Relaxed structures from a DFT study of HNMe2 adsorbed on bare Pd(111)

They can include metastable forms and reference structures, such as a clean host or a free molecule. Learned potentials proposed many of the starting structures, and made any amorphous part.

A slab (C2H7NPd64), relaxed in r2SCAN+rVV10 with the first 32 atoms held:
74
Lattice="11.0037 0 0 -5.5019 9.5295 0 0 0 28" pbc="T T F"
Pd 0 1.589 5
Pd 2.751 1.589 5
Pd 5.503 1.589 5
Pd 8.254 1.589 5
Pd -1.375 3.971 5
Pd 1.375 3.971 5
Pd 4.127 3.971 5
Pd 6.878 3.971 5
Pd -2.751 6.354 5
Pd 0 6.354 5
Pd 2.751 6.354 5
Pd 5.503 6.354 5
Pd -4.127 8.736 5
Pd -1.375 8.736 5
Pd 1.375 8.736 5
Pd 4.127 8.736 5
Pd 1.375 0.794 7.246
Pd 4.127 0.794 7.246
Pd 6.878 0.794 7.246
Pd 9.629 0.794 7.246
Pd 0 3.177 7.246
Pd 2.751 3.177 7.246
Pd 5.503 3.177 7.246
Pd 8.254 3.177 7.246
Pd -1.375 5.559 7.246
Pd 1.375 5.559 7.246
Pd 4.127 5.559 7.246
Pd 6.878 5.559 7.246
Pd -2.751 7.942 7.246
Pd 0 7.942 7.246
Pd 2.751 7.942 7.246
Pd 5.503 7.942 7.246
Pd 5.503 0.001 9.477
Pd -1.372 2.382 9.473
Pd 1.376 2.383 9.476
Pd 4.127 2.381 9.479
Pd 6.88 2.382 9.48
Pd -2.751 4.764 9.477
Pd 0.004 4.778 9.506
Pd 2.756 4.763 9.477
Pd 5.504 4.765 9.48
Pd -4.125 7.148 9.476
Pd -1.366 7.142 9.506
Pd 1.366 7.137 9.507
Pd 4.127 7.147 9.476
Pd -5.499 9.528 9.48
Pd -2.751 9.528 9.476
Pd 2.754 9.527 9.473
Pd 0.012 1.579 11.738
Pd 2.762 1.581 11.739
Pd 5.512 1.586 11.739
Pd 8.265 1.582 11.735
Pd -1.376 3.947 11.722
Pd 1.4 3.947 11.729
Pd 4.141 3.963 11.743
Pd 6.885 3.964 11.74
Pd -2.762 6.349 11.731
Pd 2.784 6.345 11.731
Pd 5.514 6.348 11.739
Pd -4.118 8.731 11.744
Pd -1.377 8.747 11.731
Pd 1.396 8.749 11.721
Pd 4.141 8.731 11.738
Pd 0.012 6.346 11.838
N -0.1 6.402 13.978
H -1.003 6.86 14.087
H -1.003 4.512 14.182
H 0.891 8.248 14.182
H 0.758 4.533 14.399
H 1.915 6.815 14.4
C -0.168 5.073 14.608
C 0.932 7.242 14.608
H -0.299 5.169 15.693
H 0.777 7.292 15.693

A slab (C2H7NPd64), relaxed in r2SCAN+rVV10 with the first 32 atoms held:
74
Lattice="11.0037 0 0 -5.5019 9.5295 0 0 0 28" pbc="T T F"
Pd 0 1.589 5
Pd 2.751 1.589 5
Pd 5.503 1.589 5
Pd 8.254 1.589 5
Pd -1.375 3.971 5
Pd 1.375 3.971 5
Pd 4.127 3.971 5
Pd 6.878 3.971 5
Pd -2.751 6.354 5
Pd 0 6.354 5
Pd 2.751 6.354 5
Pd 5.503 6.354 5
Pd -4.127 8.736 5
Pd -1.375 8.736 5
Pd 1.375 8.736 5
Pd 4.127 8.736 5
Pd 1.375 0.794 7.246
Pd 4.127 0.794 7.246
Pd 6.878 0.794 7.246
Pd 9.629 0.794 7.246
Pd 0 3.177 7.246
Pd 2.751 3.177 7.246
Pd 5.503 3.177 7.246
Pd 8.254 3.177 7.246
Pd -1.375 5.559 7.246
Pd 1.375 5.559 7.246
Pd 4.127 5.559 7.246
Pd 6.878 5.559 7.246
Pd -2.751 7.942 7.246
Pd 0 7.942 7.246
Pd 2.751 7.942 7.246
Pd 5.503 7.942 7.246
Pd 0.004 0 9.474
Pd 2.751 0.001 9.476
Pd 5.503 0 9.48
Pd 8.255 0 9.48
Pd -1.375 2.382 9.477
Pd 1.379 2.396 9.506
Pd 4.132 2.381 9.477
Pd 6.88 2.384 9.48
Pd -2.749 4.766 9.476
Pd 0.01 4.76 9.506
Pd 2.742 4.755 9.508
Pd 5.502 4.766 9.477
Pd -4.124 7.146 9.479
Pd -1.375 7.146 9.476
Pd 1.377 7.149 9.476
Pd 4.129 7.146 9.473
Pd -0.001 1.566 11.723
Pd 2.776 1.566 11.726
Pd 5.517 1.582 11.742
Pd 8.261 1.583 11.74
Pd -1.386 3.968 11.732
Pd 4.159 3.964 11.733
Pd 6.889 3.966 11.74
Pd -2.743 6.35 11.743
Pd 5.516 6.349 11.738
Pd -0.002 6.366 11.73
Pd 2.773 6.368 11.72
Pd -4.115 8.727 11.738
Pd -1.364 8.729 11.739
Pd 1.386 8.735 11.739
Pd 4.139 8.731 11.735
Pd 1.388 3.966 11.84
N 1.272 4.013 13.981
H 0.313 4.34 14.09
H 0.64 2.016 14.193
H 1.997 5.979 14.178
H 2.381 2.281 14.401
H 3.209 4.701 14.402
C 1.391 2.689 14.614
C 2.177 4.99 14.608
H 1.254 2.768 15.699
H 2.016 5.022 15.692

A slab (C2H7NPd64), relaxed in rev-vdW-DF2 with the first 32 atoms held:
74
Lattice="11.0752 0 0 -5.5376 9.5914 0 0 0 28.182" pbc="T T F"
Pd 0 1.599 5.033
Pd 2.769 1.599 5.033
Pd 5.539 1.599 5.033
Pd 8.308 1.599 5.033
Pd -1.384 3.997 5.033
Pd 1.384 3.997 5.033
Pd 4.154 3.997 5.033
Pd 6.923 3.997 5.033
Pd -2.769 6.395 5.033
Pd 0 6.395 5.033
Pd 2.769 6.395 5.033
Pd 5.539 6.395 5.033
Pd -4.154 8.793 5.033
Pd -1.384 8.793 5.033
Pd 1.384 8.793 5.033
Pd 4.154 8.793 5.033
Pd 1.384 0.799 7.293
Pd 4.154 0.799 7.293
Pd 6.923 0.799 7.293
Pd 9.692 0.799 7.293
Pd 0 3.198 7.293
Pd 2.769 3.198 7.293
Pd 5.539 3.198 7.293
Pd 8.308 3.198 7.293
Pd -1.384 5.595 7.293
Pd 1.384 5.595 7.293
Pd 4.154 5.595 7.293
Pd 6.923 5.595 7.293
Pd -2.769 7.994 7.293
Pd 0 7.994 7.293
Pd 2.769 7.994 7.293
Pd 5.539 7.994 7.293
Pd 2.765 0.001 9.536
Pd 5.534 0.004 9.536
Pd 8.305 -0.001 9.533
Pd 11.074 0.001 9.54
Pd -1.385 2.399 9.532
Pd 1.38 2.401 9.537
Pd 4.15 2.399 9.54
Pd 6.92 2.399 9.54
Pd 2.769 4.795 9.537
Pd 5.535 4.798 9.54
Pd 8.301 4.797 9.535
Pd -4.156 7.197 9.536
Pd 4.149 7.196 9.535
Pd 0 4.813 9.568
Pd -1.378 7.19 9.566
Pd 1.37 7.186 9.566
Pd 0.002 1.594 11.809
Pd 2.77 1.596 11.811
Pd 5.538 1.6 11.811
Pd 8.309 1.596 11.807
Pd -1.395 3.977 11.788
Pd 1.398 3.978 11.802
Pd 4.158 3.992 11.814
Pd 6.92 3.994 11.81
Pd -2.787 6.395 11.799
Pd 2.791 6.389 11.797
Pd 5.54 6.393 11.81
Pd -4.154 8.792 11.815
Pd -1.394 8.807 11.801
Pd 1.395 8.809 11.79
Pd 4.157 8.791 11.809
Pd 0.004 6.39 11.926
N -0.121 6.478 14.089
H -0.953 7.077 14.169
H -1.316 4.743 14.29
H 1.141 8.163 14.297
H 0.433 4.498 14.566
H 1.934 6.583 14.558
C -0.41 5.181 14.736
C 1.017 7.162 14.737
H -0.559 5.318 15.823
H 0.845 7.25 15.825

A slab (C2H7NPd64), relaxed in vdW-DF2 with the first 32 atoms held:
74
Lattice="11.5682 0 0 -5.7841 10.0183 0 0 0 29.4364" pbc="T T F"
Pd 0 1.671 5.257
Pd 2.892 1.671 5.257
Pd 5.785 1.671 5.257
Pd 8.677 1.671 5.257
Pd -1.446 4.175 5.257
Pd 1.445 4.175 5.257
Pd 4.339 4.175 5.257
Pd 7.231 4.175 5.257
Pd -2.892 6.68 5.257
Pd 0 6.68 5.257
Pd 2.892 6.68 5.257
Pd 5.785 6.68 5.257
Pd -4.339 9.184 5.257
Pd -1.446 9.184 5.257
Pd 1.445 9.184 5.257
Pd 4.339 9.184 5.257
Pd 1.445 0.835 7.618
Pd 4.339 0.835 7.618
Pd 7.231 0.835 7.618
Pd 10.123 0.835 7.618
Pd 0 3.34 7.618
Pd 2.892 3.34 7.618
Pd 5.785 3.34 7.618
Pd 8.677 3.34 7.618
Pd -1.446 5.844 7.618
Pd 1.445 5.844 7.618
Pd 4.339 5.844 7.618
Pd 7.231 5.844 7.618
Pd -2.892 8.349 7.618
Pd 0 8.349 7.618
Pd 2.892 8.349 7.618
Pd 5.785 8.349 7.618
Pd 0.001 0 9.961
Pd 5.782 0.003 9.955
Pd -1.444 2.505 9.951
Pd 1.442 2.507 9.956
Pd 4.336 2.505 9.96
Pd 7.23 2.505 9.962
Pd 0.003 5.031 9.998
Pd 2.895 5.008 9.957
Pd 5.783 5.011 9.961
Pd 8.673 5.01 9.954
Pd -4.337 7.516 9.956
Pd -1.433 7.506 9.998
Pd 1.429 7.501 9.998
Pd 4.335 7.516 9.956
Pd -2.893 10.017 9.956
Pd 2.893 10.017 9.951
Pd 0.008 1.662 12.33
Pd 2.899 1.664 12.331
Pd 5.79 1.67 12.332
Pd 8.684 1.665 12.328
Pd -1.456 4.146 12.301
Pd 1.471 4.147 12.319
Pd 4.351 4.167 12.336
Pd 7.232 4.169 12.332
Pd -2.911 6.677 12.321
Pd 2.928 6.671 12.319
Pd 5.792 6.676 12.331
Pd -4.334 9.181 12.336
Pd -1.454 9.201 12.322
Pd 1.466 9.206 12.301
Pd 4.349 9.181 12.33
Pd 0.012 6.671 12.483
N -0.113 6.741 14.761
H -0.991 7.252 14.856
H -1.131 4.891 14.98
H 0.992 8.54 14.982
H 0.622 4.813 15.24
H 1.926 7.055 15.24
C -0.275 5.406 15.417
C 0.967 7.542 15.418
H -0.427 5.523 16.497
H 0.791 7.613 16.498
